Relaxed structures from a DFT study of these cases:
- trimethylaluminium adsorbed on a full inhibitor layer of aniline (bound by aniline + OH* → C6H6N* + H2O; 4.5 per nm²) on amorphous Al2O3 with 7.2 OH per nm²
- the reaction O-H* + AlMe3 → O-AlMe2* + CH4 (AlMe3 = trimethylaluminium) at a full inhibitor layer of aniline (bound by aniline + OH* → C6H6N* + H2O; 4.5 per nm²) on amorphous Al2O3 with 7.2 OH per nm²
- the reaction AlMe3 → AlMe2* + Me* (AlMe3 = trimethylaluminium) at a full inhibitor layer of aniline (bound by aniline + OH* → C6H6N* + H2O; 4.5 per nm²) on amorphous Al2O3 with 7.2 OH per nm²
- the reaction [C6H5N]H* + AlMe3 → [C6H5N]AlMe2* + CH4 (AlMe3 = trimethylaluminium) at a full inhibitor layer of aniline (bound by aniline + OH* → C6H6N* + H2O; 4.5 per nm²) on amorphous Al2O3 with 7.2 OH per nm²
- trimethylaluminium adsorbed on a full inhibitor layer of aniline (bound by aniline + OH* → C6H6N* + H2O; 4.5 per nm²), less one molecule per cell, on amorphous Al2O3 with 7.2 OH per nm²
- the reaction AlMe3 → AlMe2* + Me* (AlMe3 = trimethylaluminium) at a full inhibitor layer of aniline (bound by aniline + OH* → C6H6N* + H2O; 4.5 per nm²), less one molecule per cell, on amorphous Al2O3 with 7.2 OH per nm²
- the reaction [C6H5N]H* + AlMe3 → [C6H5N]AlMe2* + CH4 (AlMe3 = trimethylaluminium) at a full inhibitor layer of aniline (bound by aniline + OH* → C6H6N* + H2O; 4.5 per nm²), less one molecule per cell, on amorphous Al2O3 with 7.2 OH per nm²
- the reaction O-H* + AlMe3 → O-AlMe2* + CH4 (AlMe3 = trimethylaluminium) at a full inhibitor layer of aniline (bound by aniline + OH* → C6H6N* + H2O; 4.5 per nm²), less one molecule per cell, on amorphous Al2O3 with 7.2 OH per nm²

They can include metastable forms and reference structures, such as a clean host or a free molecule. Learned potentials proposed many of the starting structures, and made any amorphous part.

A slab (Al37C27H43N4O57), relaxed in r2SCAN+rVV10 with the first 52 atoms held:
168
Lattice="10.3634 0 0 -0.0736 10.699 0 0 0 30" pbc="T T F"
H 0.559 4.656 6
H 9.607 0.713 6.199
H 5.632 10.403 6.731
O 0.467 5.129 6.829
O 9.748 10.666 6.761
H 9.216 6.821 7.071
O 5.081 10.394 7.52
H 5.85 3.325 7.611
H 1.074 0.032 7.696
O 8.667 6.339 7.703
O 9.895 2.857 7.856
O 7.309 9.059 7.923
O 7.394 1.112 8.008
O 5.21 2.731 8.013
O 2.407 3.369 8.13
Al 9.449 4.684 8.081
Al 1.776 5.05 8.104
O 2.843 6.349 8.106
Al 8.641 10.293 8.097
O 1.708 0.529 8.281
Al 1.059 2.227 8.485
Al 5.694 1.061 8.626
O 7.882 4.029 8.639
O 9.609 8.793 8.656
Al 8.473 2.212 8.85
Al 5.698 9.097 8.78
Al 8.071 7.672 8.858
O 3.776 9.044 9.201
Al 3.864 3.176 9.336
O 0.419 4.942 9.326
O 9.387 0.712 9.424
Al 3.141 7.388 9.432
O 4.031 1.361 9.509
O 6.329 7.542 9.528
Al 2.936 10.63 9.5
O 5.972 10.427 9.972
Al 6.879 4.149 10.114
O 0.801 2.328 10.245
O 5.134 4.168 10.174
Al 10.305 8.272 10.16
O 1.593 7.613 10.329
O 9.011 7.104 10.36
O 7.605 2.534 10.503
O 2.728 4.054 10.619
Al 0.226 0.58 10.739
O 4.096 6.629 10.674
Al 0.954 4.024 10.781
O 1.936 10.629 10.955
O 7.274 5.504 11.122
Al 5.875 6.843 11.183
O 9.971 9.604 11.252
Al 4.009 4.947 11.604
Al 5.872 10.109 11.64
Al 8.891 5.929 11.721
O 10.058 4.542 11.953
Al 8.012 1.807 12.087
Al 2.001 7.279 12.08
O 9.729 1.302 12.218
O 6.366 8.452 12.214
O 4.38 10.55 12.514
O 6.864 0.549 12.582
O 2.483 5.651 12.559
O 5.251 5.955 12.609
O 0.287 7.429 12.653
Al 2.541 10.395 12.678
O 4.489 3.58 12.778
Al 10.108 9.131 12.897
O 2.744 8.548 13.069
O 7.627 3.104 13.182
O 2.319 1.42 13.342
O 8.619 5.92 13.532
O 0.887 10.236 13.532
Al 0.372 1.217 13.74
Al 6.019 3.39 13.742
Al 3.527 2.542 13.804
Al 9.674 4.342 13.84
Al 7.102 8.514 13.895
Al 5.413 0.229 14.021
O 8.843 8.607 13.952
Al 2.265 5.406 14.297
Al 5.183 6.166 14.309
O 0.217 2.881 14.381
Al 9.963 7.02 14.421
O 5.104 1.917 14.483
O 0.564 5.496 14.523
O 2.612 3.723 14.798
O 3.532 6.568 14.812
O 6.515 7.167 14.839
O 6.683 10.014 14.811
H 1.658 3.358 14.862
O 6.039 4.72 14.906
Al 2.883 8.317 14.948
O 9.454 0.84 15.019
O 4.029 9.883 14.955
O 1.023 7.999 15.164
Al 7.645 5.638 15.275
O 8.651 4.152 15.382
H 6.783 2.003 15.828
Al 9.295 2.535 15.812
Al 8.057 10.675 15.778
O 8.942 6.777 15.936
H 4.256 9.849 15.898
H 0.927 7.949 16.128
H 1.9 1.438 16.253
H 8.691 7.623 16.366
N 7.502 1.662 16.463
N 3.045 8.427 16.844
H 3.484 5.76 16.923
N 8.589 9.455 17.046
H 5.227 2.903 17.05
H 5.955 9.114 17.103
H 2.786 9.348 17.192
C 1.888 1.391 17.338
H 9.572 9.525 17.299
N 10.185 2.671 17.408
H 5.785 5.62 17.408
H 3.817 0.467 17.454
H 7.421 4.87 17.568
C 2.77 6.119 17.649
C 2.505 7.5 17.738
C 7.005 1.935 17.766
H 7.198 6.642 17.819
C 5.797 2.607 17.925
C 6.745 5.656 17.926
C 2.958 0.823 18.015
C 0.826 1.995 18.046
H 9.663 3.227 18.078
C 6.422 9.082 18.082
C 7.815 9.198 18.187
H 2.364 4.154 18.38
C 2.157 5.212 18.5
H 8.662 1.024 18.788
C 1.644 7.917 18.773
C 7.729 1.556 18.902
H 1.461 8.983 18.897
H 4.572 8.744 19.092
C 5.329 2.925 19.195
C 5.645 8.853 19.207
H 4.375 3.427 19.3
C 2.994 0.761 19.403
C 8.402 9.043 19.447
C 0.877 1.921 19.455
C 1.296 5.639 19.503
H 9.48 9.128 19.538
C 1.063 7.002 19.641
H 3.843 0.321 19.911
Al 6.505 5.338 19.882
H 0.072 2.374 20.026
C 1.933 1.312 20.114
C 7.254 1.86 20.165
H 0.834 4.929 20.177
C 6.06 2.564 20.325
H 8.853 4.381 20.31
H 4.183 6.42 20.314
H 0.415 7.358 20.434
C 6.235 8.726 20.461
C 7.62 8.81 20.568
C 8.186 5.054 20.856
C 4.852 5.753 20.862
H 7.825 1.558 21.035
H 8.727 5.997 20.982
H 4.264 4.864 21.111
H 1.934 1.282 21.198
H 5.686 2.794 21.316
H 5.625 8.546 21.336
H 8.097 8.699 21.535
H 5.096 6.237 21.813
H 8.033 4.629 21.852

A slab (Al36C24H34N4O57), relaxed in r2SCAN+rVV10 with the first 52 atoms held:
155
Lattice="10.3634 0 0 -0.0736 10.699 0 0 0 30" pbc="T T F"
H 0.559 4.656 6
H 9.607 0.713 6.199
H 5.632 10.403 6.731
O 0.467 5.129 6.829
O 9.748 10.666 6.761
H 9.216 6.821 7.071
O 5.081 10.394 7.52
H 5.85 3.325 7.611
H 1.074 0.032 7.696
O 8.667 6.339 7.703
O 9.895 2.857 7.856
O 7.309 9.059 7.923
O 7.394 1.112 8.008
O 5.21 2.731 8.013
O 2.407 3.369 8.13
Al 9.449 4.684 8.081
Al 1.776 5.05 8.104
O 2.843 6.349 8.106
Al 8.641 10.293 8.097
O 1.708 0.529 8.281
Al 1.059 2.227 8.485
Al 5.694 1.061 8.626
O 7.882 4.029 8.639
O 9.609 8.793 8.656
Al 8.473 2.212 8.85
Al 5.698 9.097 8.78
Al 8.071 7.672 8.858
O 3.776 9.044 9.201
Al 3.864 3.176 9.336
O 0.419 4.942 9.326
O 9.387 0.712 9.424
Al 3.141 7.388 9.432
O 4.031 1.361 9.509
O 6.329 7.542 9.528
Al 2.936 10.63 9.5
O 5.972 10.427 9.972
Al 6.879 4.149 10.114
O 0.801 2.328 10.245
O 5.134 4.168 10.174
Al 10.305 8.272 10.16
O 1.593 7.613 10.329
O 9.011 7.104 10.36
O 7.605 2.534 10.503
O 2.728 4.054 10.619
Al 0.226 0.58 10.739
O 4.096 6.629 10.674
Al 0.954 4.024 10.781
O 1.936 10.629 10.955
O 7.274 5.504 11.122
Al 5.875 6.843 11.183
O 9.971 9.604 11.252
Al 4.009 4.947 11.604
Al 5.862 10.104 11.64
Al 8.903 5.924 11.703
O 10.064 4.53 11.953
Al 8.002 1.802 12.087
Al 1.996 7.281 12.074
O 9.722 1.305 12.223
O 6.361 8.457 12.232
O 4.373 10.555 12.516
O 6.857 0.545 12.58
O 2.494 5.664 12.566
O 5.239 5.959 12.62
O 0.272 7.398 12.619
Al 2.536 10.401 12.673
O 4.479 3.573 12.774
Al 10.107 9.107 12.898
O 2.725 8.554 13.064
O 7.604 3.109 13.166
O 2.317 1.409 13.355
O 8.618 5.893 13.502
O 0.873 10.231 13.531
Al 6 3.372 13.738
Al 0.343 1.199 13.758
Al 3.523 2.534 13.807
Al 9.702 4.309 13.828
Al 7.104 8.541 13.931
O 8.846 8.544 13.945
Al 5.433 0.224 14.022
Al 2.268 5.419 14.297
Al 5.158 6.185 14.322
O 0.232 2.864 14.398
Al 9.94 7.004 14.405
O 5.099 1.909 14.484
O 0.563 5.486 14.518
O 2.621 3.741 14.785
O 6.535 7.143 14.813
O 6.716 10.048 14.832
H 1.677 3.364 14.866
O 6.028 4.721 14.898
O 3.512 6.59 14.87
Al 2.84 8.351 14.948
O 4.127 9.789 14.939
O 9.423 0.836 15.038
Al 7.649 5.602 15.095
O 0.969 7.993 15.095
O 8.649 4.126 15.353
Al 9.304 2.525 15.84
Al 8.101 0.03 15.883
H 6.806 2.128 15.917
O 8.906 6.676 15.924
H 4.397 9.71 15.87
H 1.904 1.526 16.025
H 0.811 8.252 16.013
N 7.517 1.744 16.535
H 9.391 6.23 16.628
N 2.793 8.678 16.805
H 4.083 0.906 16.948
H 2.691 6.01 17.031
C 2.06 1.581 17.097
H 5.74 3.622 17.144
H 2.771 9.661 17.063
N 8.468 9.554 17.178
H 9.423 9.251 17.319
N 10.226 2.589 17.424
C 3.286 1.196 17.627
H 5.927 10.195 17.637
C 2.152 6.543 17.804
C 2.174 7.951 17.81
C 1.033 2.079 17.924
C 7.133 2.146 17.853
C 6.202 3.174 18.018
C 7.582 8.851 17.979
C 6.25 9.274 18.121
H 9.65 2.93 18.186
H 9.013 7.389 18.64
C 7.98 7.713 18.698
H 1.543 4.743 18.781
C 1.525 5.827 18.816
H 8.419 0.753 18.861
C 1.543 8.602 18.892
C 5.359 8.584 18.93
H 1.549 9.689 18.928
C 3.522 1.211 18.996
C 7.709 1.562 18.984
H 4.345 8.948 19.036
C 1.284 2.066 19.314
C 5.852 3.613 19.288
H 4.484 0.916 19.396
H 5.121 4.406 19.391
C 7.083 7.022 19.497
C 5.761 7.444 19.616
C 2.493 1.636 19.833
C 0.916 6.485 19.88
C 0.937 7.877 19.907
H 0.502 2.419 19.982
H 7.422 6.142 20.034
C 7.357 2.012 20.25
H 5.059 6.911 20.246
C 6.433 3.039 20.412
H 0.434 5.925 20.672
H 0.46 8.409 20.723
H 2.644 1.649 20.907
H 7.806 1.543 21.118
H 6.162 3.381 21.403

A slab (Al37C27H43N4O57), relaxed in r2SCAN+rVV10 with the first 52 atoms held:
168
Lattice="10.3634 0 0 -0.0736 10.699 0 0 0 30" pbc="T T F"
H 0.559 4.656 6
H 9.607 0.713 6.199
H 5.632 10.403 6.731
O 0.467 5.129 6.829
O 9.748 10.666 6.761
H 9.216 6.821 7.071
O 5.081 10.394 7.52
H 5.85 3.325 7.611
H 1.074 0.032 7.696
O 8.667 6.339 7.703
O 9.895 2.857 7.856
O 7.309 9.059 7.923
O 7.394 1.112 8.008
O 5.21 2.731 8.013
O 2.407 3.369 8.13
Al 9.449 4.684 8.081
Al 1.776 5.05 8.104
O 2.843 6.349 8.106
Al 8.641 10.293 8.097
O 1.708 0.529 8.281
Al 1.059 2.227 8.485
Al 5.694 1.061 8.626
O 7.882 4.029 8.639
O 9.609 8.793 8.656
Al 8.473 2.212 8.85
Al 5.698 9.097 8.78
Al 8.071 7.672 8.858
O 3.776 9.044 9.201
Al 3.864 3.176 9.336
O 0.419 4.942 9.326
O 9.387 0.712 9.424
Al 3.141 7.388 9.432
O 4.031 1.361 9.509
O 6.329 7.542 9.528
Al 2.936 10.63 9.5
O 5.972 10.427 9.972
Al 6.879 4.149 10.114
O 0.801 2.328 10.245
O 5.134 4.168 10.174
Al 10.305 8.272 10.16
O 1.593 7.613 10.329
O 9.011 7.104 10.36
O 7.605 2.534 10.503
O 2.728 4.054 10.619
Al 0.226 0.58 10.739
O 4.096 6.629 10.674
Al 0.954 4.024 10.781
O 1.936 10.629 10.955
O 7.274 5.504 11.122
Al 5.875 6.843 11.183
O 9.971 9.604 11.252
Al 4.009 4.947 11.604
Al 5.876 10.101 11.638
Al 8.895 5.932 11.711
O 10.064 4.547 11.95
Al 8 1.803 12.085
Al 1.983 7.28 12.083
O 9.723 1.308 12.202
O 6.37 8.453 12.228
O 4.382 10.548 12.493
O 6.867 0.535 12.592
O 2.498 5.67 12.576
O 5.235 5.969 12.625
O 0.273 7.421 12.659
Al 2.547 10.389 12.683
O 4.496 3.578 12.773
Al 10.095 9.12 12.897
O 2.73 8.541 13.072
O 7.598 3.108 13.156
O 2.316 1.411 13.319
O 8.612 5.911 13.51
O 0.872 10.228 13.548
Al 0.368 1.22 13.708
Al 3.518 2.542 13.786
Al 6.009 3.372 13.76
Al 9.705 4.334 13.818
Al 7.09 8.53 13.927
Al 5.402 0.24 14.012
O 8.834 8.589 13.958
O 0.26 2.883 14.349
Al 2.261 5.42 14.307
Al 5.155 6.169 14.329
O 5.09 1.918 14.493
O 0.556 5.503 14.522
Al 9.923 7.024 14.473
O 2.582 3.726 14.733
H 1.61 3.35 14.754
O 6.498 7.163 14.833
O 6.659 10.035 14.845
O 9.39 0.897 14.945
O 6.046 4.727 14.907
O 3.51 6.591 14.906
Al 2.857 8.349 14.949
O 3.983 9.921 14.893
Al 7.663 5.62 15.122
O 1.01 7.983 15.188
O 8.644 4.101 15.327
Al 8.109 0.033 15.768
Al 9.33 2.53 15.811
O 8.892 6.682 15.944
H 4.025 9.962 15.87
H 1.981 1.318 16.188
H 1.024 7.878 16.152
H 6.795 2.08 16.38
N 7.637 1.625 16.732
H 9.811 9.403 16.697
H 4.127 3.302 16.771
N 2.847 8.773 16.84
N 8.824 9.538 16.88
H 2.254 9.59 16.983
H 3.339 4.867 17.062
H 1.009 4.935 17.243
C 2.061 1.466 17.264
N 10.338 2.73 17.319
H 3.968 0.492 17.401
C 4.058 4.15 17.446
H 4.632 6.873 17.414
H 5.03 4.623 17.543
H 7.292 4.507 17.609
Al 9.237 6.243 17.632
H 1.451 6.571 17.728
H 6.346 9.57 17.838
C 3.176 0.996 17.945
C 1.067 2.198 17.943
C 0.743 5.759 17.908
H 9.801 3.26 17.999
C 8.409 8.941 18.018
C 3.121 8.235 18.09
C 7.537 1.631 18.167
H 5.591 2.52 18.17
C 7.655 5.291 18.283
C 4.054 7.207 18.267
H 3.711 3.81 18.42
H 6.834 6.001 18.428
H 9.448 0.71 18.542
C 7.072 9.055 18.46
H 0.009 8.276 18.623
C 6.406 2.158 18.78
C 9.308 8.21 18.833
H 0.961 5.425 18.929
C 8.563 1.142 18.981
H 1.754 9.531 19.139
H 7.803 4.795 19.247
C 2.442 8.697 19.235
C 3.317 1.156 19.315
C 1.242 2.377 19.334
C 4.22 6.602 19.505
H 4.934 5.792 19.605
C 6.705 8.6 19.705
H 4.172 0.741 19.828
H 0.484 2.932 19.877
C 2.332 1.856 20.004
H 5.687 8.753 20.039
C 8.907 7.75 20.106
C 6.314 2.246 20.163
C 8.457 1.207 20.363
C 7.617 7.94 20.544
C 2.633 8.105 20.473
H 5.428 2.689 20.602
C 3.509 7.033 20.618
H 9.64 7.246 20.727
H 9.268 0.813 20.966
C 7.34 1.77 20.967
H 2.416 2.001 21.076
H 2.086 8.485 21.329
H 7.301 7.583 21.516
H 3.648 6.556 21.58
H 7.269 1.832 22.046

A slab (Al37C26H39N4O57), relaxed in r2SCAN+rVV10 with the first 52 atoms held:
163
Lattice="10.3634 0 0 -0.0736 10.699 0 0 0 30" pbc="T T F"
H 0.559 4.656 6
H 9.607 0.713 6.199
H 5.632 10.403 6.731
O 0.467 5.129 6.829
O 9.748 10.666 6.761
H 9.216 6.821 7.071
O 5.081 10.394 7.52
H 5.85 3.325 7.611
H 1.074 0.032 7.696
O 8.667 6.339 7.703
O 9.895 2.857 7.856
O 7.309 9.059 7.923
O 7.394 1.112 8.008
O 5.21 2.731 8.013
O 2.407 3.369 8.13
Al 9.449 4.684 8.081
Al 1.776 5.05 8.104
O 2.843 6.349 8.106
Al 8.641 10.293 8.097
O 1.708 0.529 8.281
Al 1.059 2.227 8.485
Al 5.694 1.061 8.626
O 7.882 4.029 8.639
O 9.609 8.793 8.656
Al 8.473 2.212 8.85
Al 5.698 9.097 8.78
Al 8.071 7.672 8.858
O 3.776 9.044 9.201
Al 3.864 3.176 9.336
O 0.419 4.942 9.326
O 9.387 0.712 9.424
Al 3.141 7.388 9.432
O 4.031 1.361 9.509
O 6.329 7.542 9.528
Al 2.936 10.63 9.5
O 5.972 10.427 9.972
Al 6.879 4.149 10.114
O 0.801 2.328 10.245
O 5.134 4.168 10.174
Al 10.305 8.272 10.16
O 1.593 7.613 10.329
O 9.011 7.104 10.36
O 7.605 2.534 10.503
O 2.728 4.054 10.619
Al 0.226 0.58 10.739
O 4.096 6.629 10.674
Al 0.954 4.024 10.781
O 1.936 10.629 10.955
O 7.274 5.504 11.122
Al 5.875 6.843 11.183
O 9.971 9.604 11.252
Al 4.009 4.947 11.604
Al 5.871 10.103 11.639
Al 8.892 5.928 11.711
O 10.072 4.55 11.956
Al 7.997 1.803 12.088
Al 1.991 7.284 12.088
O 9.724 1.315 12.202
O 6.366 8.45 12.219
O 4.376 10.553 12.496
O 6.868 0.53 12.592
O 2.494 5.663 12.571
O 5.243 5.957 12.615
O 0.288 7.439 12.675
Al 2.54 10.397 12.687
O 4.477 3.584 12.784
Al 10.096 9.134 12.899
O 2.739 8.547 13.077
O 7.581 3.104 13.155
O 2.309 1.427 13.322
O 8.625 5.925 13.507
O 0.872 10.242 13.547
Al 0.36 1.232 13.717
Al 3.512 2.546 13.806
Al 5.998 3.38 13.755
Al 9.73 4.355 13.831
Al 7.094 8.527 13.912
Al 5.392 0.236 14.015
O 8.836 8.604 13.958
Al 2.274 5.416 14.306
Al 5.163 6.164 14.316
O 0.258 2.891 14.38
O 5.087 1.918 14.491
O 0.575 5.524 14.531
Al 9.943 7.049 14.478
H 1.643 3.362 14.834
O 2.607 3.734 14.793
O 6.505 7.158 14.815
O 6.642 10.013 14.836
O 9.36 0.899 14.929
O 6.041 4.725 14.914
O 3.523 6.579 14.872
O 3.97 9.936 14.911
Al 2.885 8.337 14.956
Al 7.667 5.638 15.119
O 1.035 8.015 15.215
O 8.648 4.127 15.314
Al 8.082 0.035 15.758
Al 9.267 2.532 15.792
O 8.901 6.708 15.932
H 4.1 9.92 15.879
H 1.905 1.478 16.144
H 6.698 2.065 16.077
H 1.027 7.89 16.176
N 7.489 1.662 16.578
H 9.824 9.57 16.809
N 3.041 8.604 16.859
N 8.818 9.609 16.93
H 4.602 6.407 17.072
H 2.534 9.439 17.148
C 1.944 1.467 17.23
H 3.911 0.621 17.282
H 0.918 4.776 17.33
N 10.165 2.611 17.377
H 7.175 4.614 17.47
H 5.318 2.811 17.62
Al 9.234 6.219 17.606
H 1.459 6.431 17.563
H 6.302 9.418 17.762
C 3.066 0.963 17.872
C 0.721 5.695 17.888
C 7.17 1.777 17.97
C 0.886 2.03 17.971
C 4.114 6.712 17.989
C 3.313 7.863 18.002
C 8.394 8.931 18.023
H 9.587 3.049 18.087
C 7.643 5.268 18.217
C 6 2.421 18.37
C 7.033 8.932 18.402
H 6.874 5.971 18.539
H 8.938 0.771 18.669
H 0.006 8.321 18.664
C 9.301 8.215 18.845
H 0.968 5.493 18.936
C 8.031 1.282 18.955
H 7.835 4.615 19.075
H 4.897 5.057 19.072
C 4.28 5.943 19.13
C 2.755 8.239 19.241
C 3.154 0.916 19.257
H 2.159 9.145 19.291
C 1.003 2.001 19.378
C 6.635 8.387 19.603
H 4.027 0.499 19.739
C 5.708 2.587 19.718
H 5.588 8.431 19.878
C 2.103 1.442 20.003
H 0.202 2.434 19.969
H 4.788 3.083 20.001
C 8.874 7.684 20.081
C 7.729 1.447 20.299
C 3.698 6.308 20.338
C 2.948 7.48 20.383
C 7.553 7.767 20.463
C 6.571 2.106 20.692
H 9.607 7.197 20.715
H 8.411 1.047 21.041
H 2.148 1.428 21.086
H 3.836 5.701 21.224
H 2.497 7.804 21.315
H 7.219 7.342 21.399
H 6.34 2.236 21.742

A slab (Al36C24H34N4O57), relaxed in r2SCAN+rVV10 with the first 52 atoms held:
155
Lattice="10.3634 0 0 -0.0736 10.699 0 0 0 30" pbc="T T F"
H 0.559 4.656 6
H 9.607 0.713 6.199
H 5.632 10.403 6.731
O 0.467 5.129 6.829
O 9.748 10.666 6.761
H 9.216 6.821 7.071
O 5.081 10.394 7.52
H 5.85 3.325 7.611
H 1.074 0.032 7.696
O 8.667 6.339 7.703
O 9.895 2.857 7.856
O 7.309 9.059 7.923
O 7.394 1.112 8.008
O 5.21 2.731 8.013
O 2.407 3.369 8.13
Al 9.449 4.684 8.081
Al 1.776 5.05 8.104
O 2.843 6.349 8.106
Al 8.641 10.293 8.097
O 1.708 0.529 8.281
Al 1.059 2.227 8.485
Al 5.694 1.061 8.626
O 7.882 4.029 8.639
O 9.609 8.793 8.656
Al 8.473 2.212 8.85
Al 5.698 9.097 8.78
Al 8.071 7.672 8.858
O 3.776 9.044 9.201
Al 3.864 3.176 9.336
O 0.419 4.942 9.326
O 9.387 0.712 9.424
Al 3.141 7.388 9.432
O 4.031 1.361 9.509
O 6.329 7.542 9.528
Al 2.936 10.63 9.5
O 5.972 10.427 9.972
Al 6.879 4.149 10.114
O 0.801 2.328 10.245
O 5.134 4.168 10.174
Al 10.305 8.272 10.16
O 1.593 7.613 10.329
O 9.011 7.104 10.36
O 7.605 2.534 10.503
O 2.728 4.054 10.619
Al 0.226 0.58 10.739
O 4.096 6.629 10.674
Al 0.954 4.024 10.781
O 1.936 10.629 10.955
O 7.274 5.504 11.122
Al 5.875 6.843 11.183
O 9.971 9.604 11.252
Al 4.009 4.947 11.604
Al 5.862 10.109 11.639
Al 8.901 5.921 11.707
O 10.064 4.53 11.954
Al 8.003 1.803 12.088
Al 1.997 7.282 12.078
O 9.723 1.304 12.223
O 6.357 8.457 12.22
O 4.373 10.558 12.51
O 6.861 0.542 12.582
O 2.49 5.662 12.566
O 5.244 5.957 12.616
O 0.279 7.411 12.64
Al 2.536 10.402 12.678
O 4.48 3.58 12.78
Al 10.103 9.117 12.897
O 2.728 8.553 13.067
O 7.604 3.108 13.169
O 2.314 1.415 13.349
O 8.621 5.895 13.508
O 0.875 10.23 13.538
Al 6.004 3.381 13.745
Al 0.341 1.198 13.758
Al 3.519 2.539 13.807
Al 9.7 4.311 13.835
Al 7.094 8.541 13.906
O 8.837 8.569 13.939
Al 5.415 0.23 14.022
Al 2.263 5.421 14.301
Al 5.161 6.184 14.316
O 0.224 2.859 14.406
Al 9.95 7.008 14.421
O 5.099 1.917 14.486
O 0.558 5.486 14.522
O 2.62 3.742 14.791
O 6.519 7.162 14.815
O 6.687 10.035 14.829
H 1.68 3.366 14.884
O 6.036 4.731 14.905
O 3.516 6.589 14.853
Al 2.852 8.347 14.949
O 4.066 9.851 14.933
O 9.407 0.827 15.028
Al 7.662 5.616 15.114
O 0.99 7.985 15.146
O 8.648 4.133 15.358
Al 9.292 2.522 15.839
Al 8.092 0.004 15.857
H 6.785 2.08 15.918
O 8.891 6.722 15.921
H 4.292 9.786 15.878
H 1.902 1.514 16.021
H 0.887 8.048 16.106
H 8.594 7.562 16.324
N 7.505 1.708 16.536
N 2.912 8.615 16.825
H 4.086 0.917 16.946
C 2.048 1.546 17.096
H 5.774 3.629 17.142
H 3.263 5.965 17.064
N 8.479 9.417 17.074
H 2.728 9.58 17.096
H 9.454 9.346 17.349
N 10.201 2.523 17.431
C 3.279 1.175 17.626
H 5.915 10.019 17.567
C 2.642 6.401 17.835
C 2.419 7.792 17.831
C 1.012 2.019 17.926
C 7.121 2.113 17.852
C 6.219 3.166 18.018
C 7.643 8.814 18.031
H 9.64 2.888 18.192
C 6.302 9.196 18.164
H 2.308 4.523 18.797
C 2.124 5.592 18.834
H 9.156 7.471 18.763
H 8.372 0.689 18.866
C 8.122 7.788 18.856
C 1.682 8.329 18.907
H 1.522 9.405 18.949
C 3.51 1.172 18.995
C 7.676 1.511 18.983
C 5.471 8.572 19.083
H 4.441 8.894 19.172
C 1.254 1.981 19.318
C 5.884 3.618 19.287
H 4.477 0.894 19.393
H 5.181 4.436 19.391
C 2.469 1.562 19.834
C 7.286 7.167 19.772
C 1.393 6.136 19.886
C 1.19 7.513 19.917
C 5.954 7.551 19.893
H 0.466 2.315 19.986
C 7.337 1.968 20.25
C 6.445 3.023 20.411
H 7.681 6.367 20.39
H 5.299 7.066 20.606
H 0.995 5.501 20.667
H 0.63 7.96 20.73
H 2.614 1.56 20.909
H 7.771 1.485 21.118
H 6.183 3.373 21.402
